Relaxed structures: P63mc GaN(0001)A on Fm-3m Ar(111)

4 cells of GaN(0001)A on 3 of Ar(111), with [2-1-10] along [1-21]; the film is strained by −0.4% and −0.4% in the plane and +0.2% along its normal. The learned potential PET-MAD placed the film on the substrate, for up to three pairs of terminations. DFT then relaxed up to 6 Å on each side of the interface, with the rest of the substrate held and the rest of the film rigid, and the same atoms of each slab alone.

The interface (21 Ar, 36 Ga and 36 N atoms), relaxed in r2SCAN+rVV10:
93
Lattice="0 6.3399 0 -5.4905 -3.1699 0 0 0 57.6" pbc="T T F"
Ar -3.694 -0.013 6.577
Ar -0.034 -0.013 6.577
Ar -1.864 3.157 6.577
Ar -3.703 -2.132 9.666
Ar -1.873 1.038 9.666
Ar -0.043 4.208 9.666
Ar -1.83 -1.057 12.806
Ar -3.66 2.113 12.806
Ar 0 2.113 12.806
Ar -3.66 0 15.794
Ar 0 0 15.794
Ar -1.83 3.17 15.794
Ar -3.66 -2.113 18.783
Ar -1.83 1.057 18.783
Ar 0 4.227 18.783
Ar -3.678 1.902 21.704
Ar -0.102 1.685 22.648
Ar -1.845 4.896 22.774
Ar -4.036 0.731 24.981
Ar -2.632 3.828 26.26
Ar -0.836 0.62 27.039
N -4.554 0.627 28.348
Ga -3.735 -0.789 29.477
Ga -3.735 2.043 29.476
Ga -0.698 3.797 29.478
N -2.723 3.797 29.903
Ga -0.892 0.627 30.072
N -5.477 -0.975 30.374
N -2.702 0.627 30.373
N -5.477 2.229 30.374
Ga -2.722 3.797 32.054
Ga -5.46 -0.944 32.296
Ga -2.738 0.627 32.296
Ga -5.459 2.198 32.296
N -3.62 -0.988 32.867
N -0.892 0.627 32.91
N -3.62 2.242 32.867
N -0.927 3.797 32.867
Ga -3.637 -0.958 34.83
Ga -0.892 0.627 34.83
Ga -3.637 2.212 34.83
Ga -0.892 3.797 34.83
N -5.468 -0.958 35.476
N -2.723 0.627 35.476
N -5.468 2.212 35.476
N -2.723 3.797 35.476
Ga -5.468 -0.958 37.428
Ga -2.723 0.627 37.428
Ga -5.468 2.212 37.428
Ga -2.723 3.797 37.428
N -3.638 -0.958 38.074
N -0.893 0.627 38.074
N -3.638 2.212 38.074
N -0.893 3.797 38.074
Ga -3.637 -0.958 40.026
Ga -0.892 0.627 40.026
Ga -3.637 2.212 40.026
Ga -0.892 3.797 40.026
N -5.468 -0.958 40.672
N -2.723 0.627 40.672
N -5.468 2.212 40.672
N -2.723 3.797 40.672
Ga -5.468 -0.958 42.624
Ga -2.723 0.627 42.624
Ga -5.468 2.212 42.624
Ga -2.723 3.797 42.624
N -3.638 -0.958 43.27
N -0.893 0.627 43.27
N -3.638 2.212 43.27
N -0.893 3.797 43.27
Ga -3.637 -0.958 45.222
Ga -0.892 0.627 45.222
Ga -3.637 2.212 45.222
Ga -0.892 3.797 45.222
N -5.468 -0.958 45.868
N -2.723 0.627 45.868
N -5.468 2.212 45.868
N -2.723 3.797 45.868
Ga -5.48 -0.979 47.815
Ga -2.696 0.627 47.816
Ga -5.48 2.235 47.816
Ga -2.722 3.797 47.818
N -0.891 0.627 48.432
N -3.631 -0.969 48.455
N -3.631 2.222 48.456
N -0.904 3.798 48.456
Ga -3.756 -0.752 50.391
Ga -3.758 1.997 50.388
Ga -0.646 3.795 50.389
Ga -0.889 0.626 50.451
N -5.482 -0.987 51.003
N -2.689 0.625 51.002
N -5.481 2.237 51.004

The strained slab of P63mc GaN(0001)A alone (36 Ga and 36 N atoms), relaxed in r2SCAN+rVV10:
72
Lattice="0 6.3399 0 -5.4905 -3.1699 0 0 0 35.84" pbc="T T F"
N -4.554 0.628 6.588
Ga -3.736 -0.787 7.702
Ga -3.737 2.044 7.702
Ga -0.699 3.798 7.702
N -2.724 3.799 8.132
Ga -0.894 0.628 8.317
N -5.479 -0.974 8.603
N -2.704 0.628 8.603
N -5.479 2.231 8.602
Ga -2.724 3.8 10.277
Ga -5.46 -0.941 10.525
Ga -2.74 0.63 10.525
Ga -5.46 2.2 10.525
N -3.621 -0.986 11.094
N -0.893 0.629 11.138
N -3.621 2.245 11.094
N -0.929 3.799 11.094
Ga -3.638 -0.954 13.057
Ga -0.893 0.631 13.057
Ga -3.638 2.216 13.057
Ga -0.893 3.801 13.057
N -5.469 -0.954 13.703
N -2.724 0.631 13.703
N -5.469 2.216 13.703
N -2.724 3.801 13.703
Ga -5.469 -0.954 15.655
Ga -2.724 0.631 15.655
Ga -5.469 2.216 15.655
Ga -2.724 3.8 15.655
N -3.639 -0.954 16.301
N -0.894 0.631 16.301
N -3.639 2.216 16.301
N -0.894 3.801 16.301
Ga -3.638 -0.954 18.253
Ga -0.893 0.631 18.253
Ga -3.638 2.216 18.253
Ga -0.893 3.801 18.253
N -5.469 -0.954 18.899
N -2.724 0.631 18.899
N -5.469 2.216 18.899
N -2.724 3.801 18.899
Ga -5.469 -0.954 20.851
Ga -2.724 0.631 20.851
Ga -5.469 2.216 20.851
Ga -2.724 3.8 20.851
N -3.639 -0.954 21.497
N -0.894 0.631 21.497
N -3.639 2.216 21.497
N -0.894 3.801 21.497
Ga -3.638 -0.954 23.449
Ga -0.893 0.631 23.449
Ga -3.638 2.216 23.449
Ga -0.893 3.801 23.449
N -5.469 -0.954 24.095
N -2.724 0.631 24.095
N -5.469 2.216 24.095
N -2.724 3.801 24.095
Ga -5.481 -0.976 26.042
Ga -2.697 0.631 26.043
Ga -5.481 2.238 26.043
Ga -2.723 3.801 26.045
N -3.632 -0.965 26.682
N -0.892 0.631 26.659
N -3.632 2.226 26.683
N -0.906 3.801 26.683
Ga -3.757 -0.748 28.618
Ga -3.76 2.001 28.615
Ga -0.647 3.799 28.617
Ga -0.89 0.629 28.678
N -5.483 -0.984 29.23
N -2.69 0.629 29.229
N -5.482 2.241 29.231

The interface (21 Ar, 36 Ga and 36 N atoms), relaxed in r2SCAN+rVV10:
93
Lattice="0 6.3399 0 -5.4905 -3.1699 0 0 0 57.6" pbc="T T F"
Ar -3.694 -0.013 6.556
Ar -0.034 -0.013 6.556
Ar -1.864 3.157 6.556
Ar -3.703 -2.132 9.645
Ar -1.873 1.038 9.645
Ar -0.043 4.208 9.645
Ar -1.83 -1.057 12.785
Ar -3.66 2.113 12.785
Ar 0 2.113 12.785
Ar -3.66 0 15.773
Ar 0 0 15.773
Ar -1.83 3.17 15.773
Ar -3.66 -2.113 18.762
Ar -1.83 1.057 18.762
Ar 0 4.227 18.762
Ar -5.464 -1.086 21.849
Ar -3.66 2.13 21.817
Ar -1.817 5.273 21.771
Ar -2.756 0.512 24.857
Ar -0.985 3.663 24.869
Ar -4.552 3.685 25.192
Ga -1.365 -0.781 28.063
Ga -4.025 0.755 28.061
Ga -1.363 2.298 28.06
N -3.181 -0.855 28.331
N -0.398 0.758 28.334
N -3.179 2.365 28.33
N -0.419 3.928 28.334
Ga -3.186 -0.863 30.274
Ga -0.383 0.758 30.277
Ga -3.186 2.376 30.275
Ga -0.419 3.928 30.397
N -4.074 0.757 30.945
N -1.339 2.338 30.945
N -1.339 5.517 30.945
N -4.082 3.927 30.976
Ga -4.081 0.758 32.906
Ga -1.335 2.343 32.906
Ga -4.081 3.928 32.906
Ga -1.335 5.513 32.906
N -3.166 -0.827 33.553
N -0.421 0.758 33.553
N -3.166 2.343 33.553
N -0.421 3.928 33.553
Ga -3.166 -0.828 35.504
Ga -0.421 0.757 35.504
Ga -3.166 2.342 35.504
Ga -0.421 3.927 35.504
N -4.081 0.757 36.151
N -1.336 2.342 36.151
N -4.081 3.927 36.151
N -1.336 5.512 36.151
Ga -4.081 0.758 38.102
Ga -1.335 2.343 38.102
Ga -4.081 3.928 38.102
Ga -1.335 5.513 38.102
N -3.166 -0.827 38.748
N -0.421 0.758 38.748
N -3.166 2.343 38.748
N -0.421 3.928 38.748
Ga -3.166 -0.828 40.7
Ga -0.421 0.757 40.7
Ga -3.166 2.342 40.7
Ga -0.421 3.927 40.7
N -4.081 0.757 41.346
N -1.336 2.342 41.346
N -4.081 3.927 41.346
N -1.336 5.512 41.346
Ga -4.081 0.758 43.298
Ga -1.335 2.343 43.298
Ga -4.081 3.928 43.298
Ga -1.335 5.513 43.298
N -3.166 -0.827 43.944
N -0.421 0.758 43.944
N -3.166 2.343 43.944
N -0.421 3.928 43.944
Ga -3.162 -0.828 45.927
Ga -0.422 0.754 45.926
Ga -3.166 2.342 45.903
Ga -0.422 3.931 45.927
N -4.076 0.766 46.507
N -1.345 2.342 46.505
N -4.076 3.919 46.507
N -1.336 5.512 46.503
Ga -4.097 0.73 48.515
Ga -1.307 2.339 48.512
Ga -4.096 3.95 48.516
Ga -1.338 5.51 48.566
N -3.167 -0.831 48.97
N -0.424 0.752 48.969
N -0.425 3.925 48.968
N -3.166 2.339 49.111
Ga -3.139 2.345 51.044

The strained slab of P63mc GaN(0001)A alone (36 Ga and 36 N atoms), relaxed in r2SCAN+rVV10:
72
Lattice="0 6.3399 0 -5.4905 -3.1699 0 0 0 36" pbc="T T F"
Ga -1.363 -0.78 6.514
Ga -4.024 0.757 6.515
Ga -1.36 2.297 6.514
N -3.178 -0.851 6.788
N -0.395 0.758 6.789
N -3.176 2.364 6.788
N -0.419 3.929 6.783
Ga -3.183 -0.86 8.73
Ga -0.38 0.758 8.732
Ga -3.183 2.377 8.731
Ga -0.419 3.929 8.852
N -4.073 0.759 9.4
N -1.337 2.339 9.4
N -4.079 3.928 9.431
N -1.337 5.518 9.4
Ga -4.079 0.76 11.362
Ga -1.334 2.345 11.362
Ga -4.079 3.93 11.362
Ga -1.334 5.515 11.362
N -3.164 -0.825 12.008
N -0.419 0.76 12.008
N -3.164 2.345 12.008
N -0.419 3.93 12.008
Ga -3.165 -0.826 13.959
Ga -0.419 0.759 13.959
Ga -3.165 2.344 13.959
Ga -0.419 3.929 13.959
N -4.079 0.76 14.606
N -1.334 2.345 14.606
N -4.079 3.93 14.606
N -1.334 5.515 14.606
Ga -4.079 0.76 16.558
Ga -1.334 2.345 16.558
Ga -4.079 3.93 16.558
Ga -1.334 5.515 16.558
N -3.164 -0.825 17.204
N -0.419 0.76 17.204
N -3.164 2.345 17.204
N -0.419 3.93 17.204
Ga -3.165 -0.826 19.155
Ga -0.419 0.759 19.155
Ga -3.165 2.344 19.155
Ga -0.419 3.929 19.155
N -4.079 0.76 19.802
N -1.334 2.345 19.802
N -4.079 3.93 19.802
N -1.334 5.515 19.802
Ga -4.079 0.76 21.753
Ga -1.334 2.345 21.753
Ga -4.079 3.93 21.753
Ga -1.334 5.515 21.753
N -3.164 -0.825 22.399
N -0.419 0.76 22.399
N -3.164 2.345 22.399
N -0.419 3.93 22.399
Ga -3.16 -0.825 24.382
Ga -0.42 0.756 24.382
Ga -3.164 2.345 24.358
Ga -0.42 3.933 24.382
N -4.074 0.768 24.962
N -1.343 2.344 24.961
N -4.074 3.921 24.962
N -1.334 5.514 24.958
Ga -4.095 0.732 26.971
Ga -1.305 2.342 26.967
Ga -4.095 3.952 26.971
Ga -1.336 5.512 27.021
N -3.165 -0.829 27.426
N -0.422 0.755 27.425
N -0.423 3.928 27.424
N -3.164 2.341 27.566
Ga -3.137 2.347 29.499
